Relaxed point defects in MoSeTe (P63mc)

Each is one defect in a periodic cell, named by the atoms that it adds and removes. Nearby atoms may have rearranged, and its site needn't be the most stable one. Unless it was free, the lattice is the bulk crystal's, which may come from another functional.

One Te vacancy (Mo18Se18Te17, charge -2), relaxed in r2SCAN+rVV10:
53
Lattice="10.2662 0 0 5.1331 8.8908 0 0 0 13.589" pbc="T T T"
Se 1.709 0.993 1.819
Se 5.136 0.994 1.811
Se 8.563 0.989 1.819
Se 3.42 3.946 1.813
Se 6.848 3.947 1.813
Se 10.268 3.941 1.817
Se 5.135 6.912 1.816
Se 8.56 6.916 1.814
Se 11.978 6.914 1.818
Mo 3.426 1.97 3.422
Mo 6.843 1.969 3.421
Mo 10.264 1.97 3.433
Mo 5.13 4.933 3.417
Mo 8.556 4.937 3.418
Mo 11.975 4.932 3.42
Mo 6.843 7.899 3.417
Mo 10.264 7.912 3.418
Mo 13.691 7.898 3.419
Te 1.718 0.983 5.283
Te 5.138 0.993 5.293
Te 8.553 0.979 5.286
Te 3.425 3.948 5.283
Te 6.847 3.949 5.277
Te 10.266 3.957 5.28
Te 5.138 6.911 5.278
Te 8.56 6.92 5.276
Te 11.977 6.918 5.277
Se 10.278 2.02 8.445
Se 5.135 4.921 8.546
Se 8.549 4.994 8.541
Se 11.979 4.976 8.546
Se 3.352 1.932 8.616
Se 6.924 1.936 8.627
Se 6.854 7.907 8.561
Se 10.267 7.92 8.599
Se 13.695 7.915 8.57
Mo 10.247 3.955 10.045
Mo 1.493 0.927 10.138
Mo 5.141 0.998 10.17
Mo 8.816 0.953 10.155
Mo 3.41 3.974 10.155
Mo 6.871 3.991 10.156
Mo 5.146 6.898 10.157
Mo 8.544 6.932 10.198
Mo 11.994 6.931 10.187
Te 3.28 1.957 11.961
Te 6.999 1.961 11.964
Te 5.132 4.911 12.008
Te 8.614 4.864 12.005
Te 11.92 4.869 11.988
Te 10.278 7.937 12.035
Te 13.766 7.927 12.049
Te 6.767 7.928 12.065

One Te vacancy (Mo18Se18Te17, charge -1, atomic moments summing to 0.9 μB), loosely relaxed in r2SCAN+rVV10:
53
Lattice="10.2662 0 0 5.1331 8.8908 0 0 0 13.589" pbc="T T T"
Se 1.706 0.992 1.808
Se 5.135 0.99 1.804
Se 8.564 0.991 1.808
Se 3.421 3.948 1.804
Se 6.848 3.948 1.804
Se 10.269 3.943 1.808
Se 5.135 6.915 1.806
Se 8.557 6.914 1.805
Se 11.98 6.915 1.806
Mo 3.42 1.97 3.409
Mo 6.844 1.969 3.408
Mo 10.264 1.973 3.421
Mo 5.131 4.933 3.405
Mo 8.555 4.934 3.408
Mo 11.974 4.935 3.408
Mo 6.842 7.9 3.407
Mo 10.265 7.903 3.407
Mo 13.687 7.9 3.407
Te 1.716 0.984 5.269
Te 5.135 0.988 5.27
Te 8.553 0.983 5.27
Te 3.424 3.95 5.266
Te 6.845 3.948 5.264
Te 10.268 3.957 5.269
Te 5.135 6.911 5.263
Te 8.558 6.916 5.262
Te 11.978 6.916 5.264
Se 10.277 2.004 8.467
Se 3.389 1.939 8.599
Se 6.892 1.934 8.609
Se 5.142 4.928 8.583
Se 8.551 4.97 8.552
Se 11.987 4.96 8.562
Se 6.86 7.912 8.568
Se 10.267 7.903 8.612
Se 13.689 7.931 8.588
Mo 1.571 0.969 10.127
Mo 10.251 3.934 10.081
Mo 5.139 0.984 10.193
Mo 8.732 1.015 10.154
Mo 3.415 3.942 10.172
Mo 6.875 3.947 10.171
Mo 5.147 6.928 10.17
Mo 8.548 6.92 10.208
Mo 11.992 6.923 10.2
Te 3.31 1.954 12
Te 6.96 1.962 12.005
Te 5.135 4.921 12.012
Te 8.603 4.861 12.026
Te 11.934 4.868 12.009
Te 13.755 7.957 12.039
Te 10.274 7.911 12.052
Te 6.78 7.958 12.055

One Mo vacancy (Mo17Se18Te18, charge -4, atomic moments summing to 1.7 μB), relaxed in r2SCAN+rVV10:
53
Lattice="10.2662 0 0 5.1331 8.8908 0 0 0 13.589" pbc="T T T"
Se 5.142 0.956 1.671
Se 8.542 0.973 1.691
Se 6.859 3.947 1.736
Se 5.137 6.902 1.722
Se 8.585 6.937 1.706
Se 11.954 6.943 1.68
Se 1.71 0.954 1.799
Se 3.337 3.897 1.794
Se 10.247 3.97 1.807
Mo 3.495 1.838 3.33
Mo 6.793 1.936 3.287
Mo 5.125 4.925 3.313
Mo 8.547 5.028 3.319
Mo 11.9 5.066 3.329
Mo 6.888 7.838 3.31
Mo 10.288 7.922 3.348
Mo 13.653 7.857 3.288
Te 8.742 1.085 4.994
Te 3.358 3.912 5.117
Te 6.856 3.933 5.142
Te 1.735 0.945 5.204
Te 5.189 0.979 5.234
Te 10.244 4.019 5.236
Te 5.124 6.91 5.152
Te 8.566 6.935 5.218
Te 11.999 6.963 5.226
Se 3.419 1.976 8.642
Se 6.847 1.975 8.642
Se 8.555 4.945 8.641
Se 11.972 4.942 8.634
Se 6.839 7.905 8.641
Se 13.684 7.912 8.639
Se 10.264 1.983 8.656
Se 5.128 4.941 8.653
Se 10.264 7.908 8.66
Mo 6.856 3.951 10.25
Mo 1.721 0.983 10.25
Mo 5.136 1.007 10.257
Mo 8.547 0.987 10.256
Mo 3.408 3.95 10.252
Mo 10.267 3.978 10.254
Mo 5.131 6.931 10.25
Mo 8.543 6.917 10.255
Mo 11.989 6.91 10.253
Te 3.413 1.972 12.128
Te 6.853 1.973 12.135
Te 10.267 1.983 12.113
Te 5.129 4.938 12.101
Te 8.556 4.943 12.125
Te 11.973 4.938 12.129
Te 6.842 7.913 12.129
Te 10.267 7.905 12.107
Te 13.684 7.914 12.129

One Mo vacancy (Mo17Se18Te18, charge -3, atomic moments summing to 2.4 μB), relaxed in r2SCAN+rVV10:
53
Lattice="10.2662 0 0 5.1331 8.8908 0 0 0 13.589" pbc="T T T"
Se 5.172 0.951 1.67
Se 6.859 3.938 1.745
Se 5.133 6.907 1.729
Se 8.598 6.933 1.705
Se 11.954 6.951 1.683
Se 1.744 0.944 1.767
Se 8.609 0.999 1.831
Se 3.337 3.902 1.783
Se 10.248 3.978 1.798
Mo 3.508 1.843 3.308
Mo 6.783 1.946 3.325
Mo 5.122 4.925 3.314
Mo 8.539 5.02 3.323
Mo 11.898 5.069 3.322
Mo 6.906 7.829 3.306
Mo 13.645 7.852 3.306
Mo 10.295 7.925 3.356
Te 1.698 0.945 5.147
Te 8.686 1.061 5.068
Te 3.349 3.907 5.107
Te 6.846 3.95 5.159
Te 10.237 4.023 5.231
Te 5.132 6.905 5.154
Te 8.571 6.929 5.221
Te 11.992 6.955 5.248
Te 5.157 0.976 5.261
Se 3.417 1.978 8.638
Se 6.845 1.979 8.637
Se 10.268 1.984 8.644
Se 5.127 4.941 8.641
Se 8.554 4.944 8.637
Se 11.97 4.94 8.633
Se 6.84 7.905 8.639
Se 10.261 7.907 8.649
Se 13.687 7.91 8.636
Mo 1.718 0.989 10.248
Mo 5.134 1.003 10.248
Mo 8.555 0.994 10.243
Mo 3.414 3.954 10.245
Mo 6.849 3.955 10.244
Mo 10.265 3.969 10.25
Mo 5.132 6.923 10.245
Mo 8.547 6.916 10.249
Mo 11.985 6.914 10.244
Te 3.417 1.976 12.118
Te 6.852 1.977 12.111
Te 10.265 1.98 12.109
Te 5.128 4.939 12.103
Te 8.552 4.94 12.117
Te 11.972 4.941 12.117
Te 6.839 7.909 12.115
Te 10.268 7.905 12.099
Te 13.687 7.913 12.109

One Mo vacancy (Mo17Se18Te18, charge -5, atomic moments summing to 0.9 μB), relaxed in r2SCAN+rVV10:
53
Lattice="10.2662 0 0 5.1331 8.8908 0 0 0 13.589" pbc="T T T"
Se 5.129 0.952 1.652
Se 8.523 0.965 1.694
Se 6.858 3.945 1.734
Se 5.135 6.919 1.738
Se 8.593 6.939 1.697
Se 11.946 6.938 1.659
Se 1.705 0.969 1.801
Se 3.349 3.905 1.797
Se 10.258 3.971 1.791
Mo 3.518 1.85 3.34
Mo 6.757 1.925 3.289
Mo 5.133 4.933 3.315
Mo 8.552 5.032 3.309
Mo 11.917 5.079 3.332
Mo 6.916 7.843 3.309
Mo 13.609 7.839 3.3
Mo 10.296 7.922 3.346
Te 8.735 1.081 4.979
Te 3.372 3.923 5.12
Te 6.862 3.938 5.139
Te 1.738 0.953 5.199
Te 5.185 0.974 5.25
Te 10.25 3.994 5.207
Te 5.132 6.92 5.153
Te 8.57 6.926 5.224
Te 11.986 6.955 5.245
Se 3.418 1.975 8.643
Se 6.845 1.974 8.642
Se 5.127 4.94 8.649
Se 8.554 4.944 8.639
Se 11.972 4.938 8.633
Se 6.835 7.902 8.634
Se 13.682 7.911 8.636
Se 10.267 1.985 8.659
Se 10.264 7.908 8.665
Mo 6.853 3.951 10.247
Mo 5.131 6.926 10.248
Mo 1.725 0.973 10.25
Mo 5.135 1.009 10.262
Mo 8.545 0.984 10.254
Mo 3.41 3.953 10.253
Mo 10.268 3.986 10.256
Mo 8.534 6.916 10.253
Mo 11.991 6.903 10.254
Te 3.412 1.974 12.133
Te 6.86 1.974 12.14
Te 10.268 1.982 12.109
Te 5.137 4.939 12.113
Te 8.548 4.945 12.131
Te 11.973 4.938 12.135
Te 6.838 7.909 12.137
Te 10.267 7.902 12.109
Te 13.687 7.915 12.131

One interstitial Se atom (Mo18Se19Te18, charge -2), relaxed in r2SCAN+rVV10:
55
Lattice="10.2662 0 0 5.1331 8.8908 0 0 0 13.589" pbc="T T T"
Se 0.008 0.004 0.101
Se 5.138 1.02 1.944
Se 6.829 3.948 1.94
Se 10.267 3.943 1.923
Se 3.446 3.953 1.942
Se 8.545 6.927 1.921
Se 11.988 6.927 1.925
Se 1.769 1.031 2.007
Se 8.513 1.018 2
Se 5.131 6.872 2.001
Mo 8.546 4.936 3.521
Mo 11.98 4.935 3.52
Mo 10.261 7.916 3.517
Mo 3.448 2.001 3.596
Mo 6.821 2.001 3.595
Mo 10.267 1.982 3.559
Mo 5.138 4.91 3.597
Mo 6.845 7.908 3.554
Mo 13.679 7.903 3.559
Te 1.715 0.994 5.407
Te 5.136 0.982 5.421
Te 8.554 0.996 5.409
Te 3.412 3.968 5.424
Te 6.86 3.964 5.425
Te 10.267 3.973 5.379
Te 5.136 6.923 5.403
Te 8.568 6.915 5.373
Te 11.954 6.909 5.376
Se 10.27 1.955 8.441
Se 8.504 4.904 8.402
Se 12.028 4.909 8.402
Se 6.837 7.899 8.445
Se 10.272 7.936 8.398
Se 13.702 7.9 8.438
Se 3.448 1.976 8.482
Se 6.833 1.971 8.473
Se 5.134 4.913 8.469
Mo 10.265 3.993 9.938
Mo 8.599 6.879 9.948
Mo 8.558 0.984 10.048
Mo 5.136 6.9 10.045
Mo 11.946 6.888 9.954
Mo 1.726 0.988 10.053
Mo 5.146 0.982 10.078
Mo 3.445 3.945 10.079
Mo 6.831 3.938 10.076
Te 3.417 1.956 11.939
Te 6.863 1.953 11.941
Te 10.265 2.056 11.859
Te 8.58 4.939 11.859
Te 11.949 4.938 11.86
Te 5.135 4.953 11.944
Te 6.92 7.845 11.855
Te 13.616 7.85 11.852
Te 10.267 7.857 11.869

One interstitial Se atom (Mo18Se19Te18, charge -1, atomic moments summing to 0.8 μB), relaxed in r2SCAN+rVV10:
55
Lattice="10.2662 0 0 5.1331 8.8908 0 0 0 13.589" pbc="T T T"
Se 0.009 0 0.125
Se 5.151 1.075 1.94
Se 3.455 4.008 1.927
Se 6.844 4.007 1.921
Se 10.279 4.002 1.914
Se 8.564 6.987 1.909
Se 11.995 6.987 1.912
Se 1.801 1.114 2.012
Se 8.509 1.11 2
Se 5.146 6.986 1.975
Mo 8.556 4.997 3.509
Mo 11.994 4.995 3.508
Mo 6.874 7.984 3.54
Mo 10.274 7.967 3.513
Mo 13.679 7.984 3.54
Mo 10.281 2.045 3.555
Mo 3.473 2.068 3.59
Mo 6.824 2.069 3.588
Mo 5.152 4.98 3.554
Te 5.15 1.031 5.422
Te 1.738 1.06 5.404
Te 8.562 1.062 5.401
Te 3.435 4.043 5.405
Te 6.86 4.039 5.406
Te 10.28 4.03 5.368
Te 5.147 6.991 5.369
Te 8.576 6.971 5.366
Te 11.976 6.968 5.366
Se 8.523 4.835 8.42
Se 11.986 4.836 8.421
Se 6.836 7.831 8.443
Se 13.676 7.833 8.438
Se 10.256 7.884 8.408
Se 3.428 1.92 8.486
Se 6.826 1.917 8.479
Se 10.257 1.885 8.469
Se 5.123 4.854 8.48
Mo 10.25 3.908 9.995
Mo 5.124 6.844 10.044
Mo 8.591 6.813 9.963
Mo 11.925 6.82 9.965
Mo 1.725 0.909 10.064
Mo 5.133 0.935 10.082
Mo 8.53 0.907 10.059
Mo 3.418 3.887 10.085
Mo 6.834 3.877 10.085
Te 13.587 7.764 11.837
Te 3.407 1.902 11.946
Te 6.845 1.898 11.948
Te 10.253 1.929 11.881
Te 5.122 4.889 11.941
Te 8.565 4.88 11.89
Te 11.94 4.881 11.889
Te 6.919 7.761 11.851
Te 10.254 7.806 11.878

One interstitial Te atom (Mo18Se18Te19, charge -2), loosely relaxed in r2SCAN+rVV10:
55
Lattice="10.2662 0 0 5.1331 8.8908 0 0 0 13.589" pbc="T T T"
Te 0.009 0.009 0.133
Se 5.137 1.024 1.976
Se 6.821 3.944 1.975
Se 10.266 3.934 1.953
Se 3.451 3.951 1.976
Se 8.536 6.927 1.952
Se 11.991 6.929 1.956
Se 1.788 1.041 2.081
Se 8.489 1.027 2.074
Se 5.128 6.846 2.071
Mo 11.979 4.932 3.548
Mo 10.258 7.915 3.546
Mo 3.462 2.009 3.642
Mo 6.805 2.009 3.645
Mo 10.266 1.989 3.611
Mo 5.139 4.892 3.648
Mo 8.543 4.931 3.55
Mo 6.848 7.9 3.605
Mo 13.67 7.896 3.612
Te 1.724 0.997 5.45
Te 8.548 0.997 5.45
Te 10.266 3.976 5.414
Te 5.134 6.913 5.448
Te 8.57 6.909 5.405
Te 11.945 6.903 5.41
Te 5.133 0.974 5.464
Te 3.404 3.968 5.466
Te 6.864 3.965 5.47
Se 3.463 1.984 8.446
Se 6.823 1.977 8.44
Se 10.272 1.968 8.394
Se 5.135 4.903 8.428
Se 8.494 4.902 8.365
Se 12.041 4.909 8.365
Se 6.85 7.894 8.4
Se 10.275 7.946 8.359
Se 13.691 7.895 8.394
Mo 10.266 4.019 9.883
Mo 8.621 6.871 9.9
Mo 11.926 6.879 9.91
Mo 1.742 0.997 9.996
Mo 8.547 0.994 9.989
Mo 6.826 3.937 10.048
Mo 5.139 6.885 9.985
Mo 5.149 0.983 10.053
Mo 3.452 3.946 10.051
Te 10.268 2.091 11.772
Te 8.584 4.942 11.825
Te 11.949 4.941 11.829
Te 6.943 7.832 11.772
Te 13.599 7.839 11.767
Te 10.267 7.857 11.845
Te 3.409 1.953 11.913
Te 6.875 1.951 11.914
Te 5.138 4.963 11.915

One interstitial Te atom (Mo18Se18Te19, charge -1, atomic moments summing to 0.8 μB), relaxed in r2SCAN+rVV10:
55
Lattice="10.2662 0 0 5.1331 8.8908 0 0 0 13.589" pbc="T T T"
Te 0.014 0.001 0.16
Se 10.272 3.987 1.949
Se 8.552 6.98 1.942
Se 11.992 6.978 1.946
Se 5.145 1.071 1.979
Se 3.454 3.995 1.965
Se 6.831 3.993 1.96
Se 1.813 1.117 2.086
Se 8.482 1.111 2.071
Se 5.137 6.937 2.057
Mo 8.546 4.986 3.542
Mo 11.99 4.982 3.541
Mo 10.266 7.957 3.545
Mo 10.274 2.042 3.608
Mo 3.48 2.066 3.644
Mo 6.805 2.066 3.642
Mo 5.146 4.948 3.612
Mo 6.874 7.97 3.591
Mo 13.662 7.97 3.592
Te 1.735 1.052 5.449
Te 8.552 1.053 5.447
Te 10.272 4.028 5.402
Te 5.14 6.975 5.411
Te 8.573 6.956 5.401
Te 11.961 6.951 5.402
Te 5.143 1.013 5.467
Te 3.424 4.032 5.456
Te 6.859 4.027 5.457
Se 3.447 1.939 8.447
Se 6.823 1.934 8.439
Se 10.264 1.902 8.424
Se 8.519 4.844 8.374
Se 12.002 4.847 8.375
Se 5.129 4.855 8.442
Se 6.849 7.837 8.396
Se 13.675 7.839 8.391
Se 10.265 7.902 8.364
Mo 10.257 3.942 9.938
Mo 8.614 6.814 9.908
Mo 11.915 6.823 9.915
Mo 1.745 0.923 10.006
Mo 5.142 0.944 10.05
Mo 8.523 0.921 10.002
Mo 5.13 6.844 9.987
Mo 3.427 3.9 10.054
Mo 6.837 3.887 10.053
Te 10.261 1.979 11.783
Te 6.946 7.761 11.771
Te 10.259 7.812 11.844
Te 13.577 7.766 11.762
Te 3.409 1.908 11.911
Te 6.859 1.906 11.916
Te 5.13 4.908 11.908
Te 8.574 4.892 11.85
Te 11.944 4.893 11.852

One interstitial Mo atom (Mo19Se18Te18, charge +4, atomic moments summing to 1.9 μB), loosely relaxed in r2SCAN+rVV10:
55
Lattice="10.2662 0 0 5.1331 8.8908 0 0 0 13.589" pbc="T T T"
Mo 15.38 8.868 0.327
Se 6.857 3.952 1.836
Se 10.281 3.969 1.846
Se 8.581 6.914 1.847
Se 11.987 6.916 1.847
Se 1.755 1.01 1.858
Se 5.146 0.994 1.855
Se 8.537 1.012 1.884
Se 3.435 3.953 1.852
Se 5.148 6.88 1.89
Mo 6.827 2.003 3.45
Mo 5.152 4.898 3.448
Mo 8.558 4.935 3.449
Mo 3.451 1.99 3.45
Mo 10.281 2.003 3.46
Mo 11.988 4.942 3.452
Mo 6.878 7.895 3.46
Mo 10.28 7.904 3.454
Mo 13.673 7.889 3.473
Te 1.732 0.998 5.306
Te 5.146 0.997 5.315
Te 8.562 1.003 5.305
Te 3.436 3.954 5.315
Te 6.857 3.954 5.321
Te 10.279 3.962 5.31
Te 5.152 6.906 5.305
Te 8.573 6.916 5.311
Te 11.987 6.916 5.32
Se 3.427 1.977 8.526
Se 6.821 1.977 8.524
Se 10.257 1.99 8.527
Se 5.124 4.914 8.526
Se 8.554 4.937 8.54
Se 11.953 4.933 8.54
Se 6.853 7.885 8.529
Se 10.252 7.88 8.538
Se 13.661 7.886 8.53
Mo 1.722 0.997 10.087
Mo 5.132 0.977 10.116
Mo 8.537 1.004 10.085
Mo 3.413 3.955 10.118
Mo 6.848 3.954 10.122
Mo 10.257 3.97 10.135
Mo 5.134 6.89 10.085
Mo 8.567 6.896 10.134
Mo 11.95 6.896 10.129
Te 10.262 1.962 11.937
Te 6.833 7.904 11.933
Te 13.687 7.903 11.913
Te 3.42 1.973 11.977
Te 6.834 1.972 11.981
Te 5.126 4.93 11.982
Te 8.544 4.932 12.017
Te 11.971 4.932 12.005
Te 10.261 7.897 12.002

One interstitial Mo atom (Mo19Se18Te18, charge +2), relaxed in r2SCAN+rVV10:
55
Lattice="10.2662 0 0 5.1331 8.8908 0 0 0 13.589" pbc="T T T"
Se 10.263 4.111 1.7
Se 8.686 6.835 1.696
Se 11.858 6.845 1.679
Se 1.745 1.006 1.827
Se 8.513 1.013 1.82
Se 6.857 3.965 1.824
Se 5.129 6.869 1.822
Se 5.14 0.972 1.862
Se 3.411 3.97 1.856
Mo 3.456 2.002 3.425
Mo 6.812 2.018 3.432
Mo 10.256 2.422 3.439
Mo 5.147 4.892 3.437
Mo 7.224 7.67 3.436
Mo 13.286 7.668 3.441
Mo 15.381 8.88 3.421
Mo 8.579 4.957 3.455
Mo 11.92 4.985 3.456
Mo 10.275 7.818 3.453
Te 1.744 1.011 5.269
Te 5.136 0.979 5.284
Te 8.524 1.021 5.287
Te 3.416 3.958 5.297
Te 6.852 3.958 5.331
Te 5.141 6.877 5.292
Te 10.262 4.05 5.463
Te 8.632 6.865 5.464
Te 11.904 6.872 5.482
Se 3.421 1.975 8.567
Se 6.84 1.974 8.569
Se 10.264 1.972 8.572
Se 5.13 4.938 8.568
Se 8.548 4.936 8.582
Se 11.981 4.936 8.58
Se 6.838 7.905 8.571
Se 10.264 7.91 8.58
Se 13.688 7.906 8.574
Mo 1.714 0.992 10.171
Mo 5.134 0.997 10.17
Mo 8.554 0.994 10.172
Mo 3.429 3.95 10.169
Mo 6.838 3.95 10.169
Mo 10.268 3.95 10.169
Mo 5.135 6.916 10.169
Mo 8.553 6.921 10.169
Mo 11.981 6.92 10.17
Te 3.422 1.976 12.029
Te 6.84 1.976 12.029
Te 10.264 1.974 12.026
Te 5.13 4.938 12.027
Te 8.549 4.936 12.015
Te 11.98 4.936 12.016
Te 6.841 7.903 12.024
Te 10.264 7.906 12.017
Te 13.688 7.903 12.024

One interstitial Mo atom (Mo19Se18Te18, charge +3, atomic moments summing to 2.8 μB), relaxed in r2SCAN+rVV10:
55
Lattice="10.2662 0 0 5.1331 8.8908 0 0 0 13.589" pbc="T T T"
Mo 5.131 8.89 0.344
Se 1.763 1.012 1.845
Se 5.14 0.994 1.828
Se 3.432 3.952 1.824
Se 6.852 3.953 1.806
Se 10.276 3.966 1.814
Se 8.576 6.911 1.815
Se 11.974 6.911 1.818
Se 8.514 1.006 1.855
Se 5.133 6.868 1.856
Mo 3.45 1.991 3.425
Mo 6.819 2.004 3.422
Mo 10.272 1.995 3.424
Mo 5.147 4.895 3.422
Mo 8.552 4.932 3.417
Mo 11.983 4.938 3.423
Mo 6.869 7.89 3.425
Mo 10.273 7.901 3.424
Mo 13.665 7.885 3.435
Te 1.723 0.992 5.278
Te 5.142 0.993 5.296
Te 8.556 0.996 5.277
Te 3.432 3.953 5.296
Te 6.855 3.953 5.301
Te 10.271 3.953 5.282
Te 5.143 6.906 5.277
Te 8.563 6.912 5.283
Te 11.98 6.912 5.296
Se 3.434 1.98 8.538
Se 6.828 1.982 8.541
Se 10.265 1.996 8.545
Se 5.131 4.918 8.543
Se 6.862 7.888 8.547
Se 13.67 7.889 8.549
Se 8.568 4.944 8.559
Se 11.958 4.941 8.56
Se 10.26 7.879 8.559
Mo 1.728 0.997 10.123
Mo 8.542 1.002 10.122
Mo 5.138 6.893 10.123
Mo 5.134 0.977 10.151
Mo 3.415 3.956 10.153
Mo 6.855 3.958 10.157
Mo 10.262 3.971 10.174
Mo 8.571 6.899 10.173
Mo 11.963 6.903 10.168
Te 3.424 1.973 12.001
Te 6.837 1.973 12.004
Te 10.266 1.956 11.962
Te 5.13 4.929 12.006
Te 8.546 4.933 12.045
Te 11.978 4.935 12.031
Te 6.831 7.907 11.962
Te 10.267 7.9 12.028
Te 13.702 7.909 11.954

One interstitial Mo atom (Mo19Se18Te18, charge +1, atomic moments summing to 0.9 μB), relaxed in r2SCAN+rVV10:
55
Lattice="10.2662 0 0 5.1331 8.8908 0 0 0 13.589" pbc="T T T"
Se 10.271 4.108 1.686
Se 8.691 6.843 1.683
Se 11.845 6.839 1.677
Se 1.742 1.008 1.823
Se 5.139 0.968 1.844
Se 8.514 1.016 1.814
Se 3.404 3.974 1.843
Se 6.877 3.977 1.829
Se 5.13 6.865 1.814
Mo 3.46 2.004 3.413
Mo 6.81 2.018 3.418
Mo 10.248 2.415 3.423
Mo 5.147 4.891 3.423
Mo 8.628 4.982 3.446
Mo 11.904 4.977 3.446
Mo 7.217 7.663 3.421
Mo 13.273 7.66 3.437
Mo 10.262 7.818 3.444
Mo 15.37 8.87 3.411
Te 1.74 1.007 5.239
Te 5.134 0.997 5.282
Te 8.52 1.018 5.265
Te 3.427 3.952 5.293
Te 6.86 3.962 5.307
Te 5.139 6.874 5.271
Te 10.266 4.041 5.451
Te 8.632 6.873 5.452
Te 11.888 6.865 5.472
Se 3.419 1.974 8.579
Se 6.842 1.975 8.58
Se 10.264 1.971 8.584
Se 5.131 4.938 8.579
Se 8.547 4.936 8.592
Se 11.982 4.936 8.591
Se 6.839 7.905 8.583
Se 10.264 7.911 8.592
Se 13.69 7.906 8.584
Mo 1.714 0.992 10.184
Mo 5.134 0.999 10.182
Mo 8.554 0.994 10.185
Mo 3.43 3.949 10.182
Mo 6.839 3.95 10.182
Mo 10.268 3.951 10.181
Mo 5.135 6.915 10.182
Mo 8.554 6.921 10.182
Mo 11.982 6.921 10.181
Te 3.421 1.976 12.042
Te 6.84 1.977 12.043
Te 10.264 1.975 12.038
Te 5.131 4.938 12.04
Te 8.549 4.936 12.027
Te 11.981 4.937 12.026
Te 6.841 7.902 12.036
Te 10.266 7.908 12.028
Te 13.688 7.903 12.036

Se in place of one Mo atom (Mo17Se19Te18, charge +2, atomic moments summing to 1.7 μB), relaxed in r2SCAN+rVV10:
54
Lattice="10.2662 0 0 5.1331 8.8908 0 0 0 13.589" pbc="T T T"
Se 1.887 0.761 1.68
Se 10.155 4.23 1.683
Se 5.141 0.959 1.799
Se 6.835 3.918 1.847
Se 3.421 3.95 1.793
Se 5.096 6.915 1.849
Se 11.956 6.944 1.809
Se 8.615 6.958 1.76
Se 8.583 1.003 2.127
Se 11.013 2.411 3.217
Mo 3.466 1.939 3.399
Mo 5.116 4.922 3.421
Mo 11.961 4.986 3.396
Mo 8.486 5.059 3.403
Mo 6.908 7.781 3.4
Mo 6.726 1.938 3.469
Mo 13.603 7.817 3.477
Mo 10.264 7.91 3.468
Te 1.705 0.863 5.251
Te 3.381 3.929 5.272
Te 6.822 3.944 5.283
Te 10.15 4.009 5.255
Te 5.118 6.888 5.286
Te 8.562 6.924 5.35
Te 8.424 0.906 5.39
Te 5.081 0.98 5.378
Te 11.939 6.865 5.369
Se 3.404 1.97 8.561
Se 6.844 1.968 8.565
Se 10.255 1.969 8.564
Se 5.124 4.934 8.561
Se 8.55 4.93 8.564
Se 11.963 4.927 8.56
Se 6.831 7.903 8.564
Se 10.256 7.899 8.566
Se 13.68 7.908 8.561
Mo 5.13 0.992 10.146
Mo 6.841 3.948 10.148
Mo 3.417 3.951 10.146
Mo 5.126 6.915 10.148
Mo 8.549 6.914 10.146
Mo 11.978 6.915 10.144
Mo 1.703 0.991 10.157
Mo 8.55 0.988 10.157
Mo 10.263 3.946 10.157
Te 3.418 1.975 12.008
Te 6.838 1.97 12.019
Te 10.256 1.971 12.024
Te 5.126 4.935 12.009
Te 8.541 4.937 12.005
Te 11.976 4.938 12.006
Te 6.834 7.893 12.006
Te 10.263 7.901 12.001
Te 13.68 7.901 12.016

Se in place of one Mo atom (Mo17Se19Te18, charge -2), relaxed in r2SCAN+rVV10:
54
Lattice="10.2662 0 0 5.1331 8.8908 0 0 0 13.589" pbc="T T T"
Se 1.981 0.959 1.64
Se 5.163 0.965 1.685
Se 8.329 0.959 1.658
Se 11.946 6.926 1.739
Se 3.386 3.954 1.793
Se 6.816 3.98 1.766
Se 10.247 3.995 1.791
Se 5.123 6.937 1.772
Se 8.584 6.91 1.775
Se 10.296 1.084 3.259
Mo 8.531 4.964 3.349
Mo 3.569 1.932 3.355
Mo 6.719 1.993 3.354
Mo 5.109 4.965 3.358
Mo 11.927 5.01 3.358
Mo 6.919 7.931 3.351
Mo 10.286 7.93 3.388
Mo 13.587 7.895 3.365
Te 3.382 3.964 5.186
Te 6.825 3.991 5.206
Te 5.132 6.944 5.207
Te 8.566 6.891 5.219
Te 1.846 0.984 5.289
Te 5.162 0.978 5.303
Te 8.457 1.004 5.287
Te 10.238 4.001 5.269
Te 11.955 6.904 5.268
Se 3.424 1.977 8.626
Se 6.85 1.98 8.628
Se 10.272 1.98 8.628
Se 5.13 4.94 8.612
Se 8.561 4.937 8.622
Se 11.973 4.937 8.621
Se 6.848 7.901 8.623
Se 10.266 7.902 8.623
Se 13.689 7.906 8.619
Mo 1.719 0.989 10.23
Mo 5.138 0.99 10.227
Mo 8.565 0.991 10.228
Mo 3.426 3.959 10.227
Mo 6.845 3.964 10.224
Mo 10.27 3.957 10.236
Mo 5.136 6.911 10.22
Mo 8.56 6.912 10.228
Mo 11.983 6.916 10.224
Te 3.429 1.979 12.084
Te 6.85 1.984 12.08
Te 10.271 1.973 12.093
Te 5.134 4.943 12.091
Te 8.554 4.934 12.099
Te 11.976 4.939 12.096
Te 6.842 7.892 12.081
Te 10.269 7.899 12.083
Te 13.694 7.898 12.08
